Relaxed point defects in InSb (Cmcm)

Each is one defect in a periodic cell, named by the atoms that it adds and removes. Nearby atoms may have rearranged, and its site needn't be the most stable one. Unless it was free, the lattice is the bulk crystal's, which may come from another functional.

One In vacancy (In29Sb30), relaxed in r2SCAN+rVV10:
59
Lattice="9.0124 -3.0933 0 3.0041 9.2799 0 18.0248 18.5598 18.036" pbc="T T T"
Sb 8.959 2.271 1.319
Sb 2.966 2.449 1.346
Sb 6.034 5.521 1.339
Sb 12.088 5.533 1.315
Sb 9.067 8.558 1.323
In 5.896 2.448 1.551
In 9.056 5.44 1.572
In 2.988 5.579 1.583
In 6.137 8.664 1.561
In 12.004 6.589 4.098
In 8.995 3.364 4.323
In 5.996 6.486 4.344
In 9.001 9.557 4.282
Sb 11.997 9.551 4.325
In 14.99 9.591 4.331
Sb 11.989 3.425 4.445
Sb 9.008 6.451 4.445
Sb 14.995 6.455 4.45
Sb 9.003 12.651 4.445
In 12.036 9.148 7.213
In 15.047 6.027 7.374
In 9.026 12.199 7.376
In 15.043 12.224 7.376
In 12.046 15.293 7.363
Sb 9.043 9.132 7.598
Sb 15.021 9.147 7.611
Sb 12.041 12.218 7.615
Sb 18.046 12.223 7.606
Sb 15.043 15.347 7.593
Sb 14.974 9.478 10.429
Sb 11.981 12.554 10.43
Sb 17.978 12.564 10.429
Sb 14.982 15.647 10.403
Sb 20.986 15.646 10.415
In 17.982 9.485 10.641
In 20.988 12.57 10.624
In 14.975 18.748 10.612
In 14.979 12.574 10.736
In 17.976 15.681 10.652
Sb 21.076 12.141 13.561
Sb 18.057 15.249 13.587
Sb 15.064 18.331 13.563
Sb 21.065 18.333 13.576
In 21.062 15.221 13.673
In 18.059 18.34 13.734
In 24.072 18.315 13.699
In 21.064 21.417 13.675
Sb 18.064 21.455 13.668
In 15.058 15.223 13.778
In 24.021 15.997 16.466
In 21.01 19.089 16.478
In 24.043 22.184 16.452
In 21.016 25.279 16.51
Sb 21.012 16.007 16.737
In 27.031 19.054 16.746
Sb 24.02 19.113 16.762
Sb 18.014 19.165 16.785
Sb 21.032 22.192 16.75
Sb 27.027 22.238 16.781
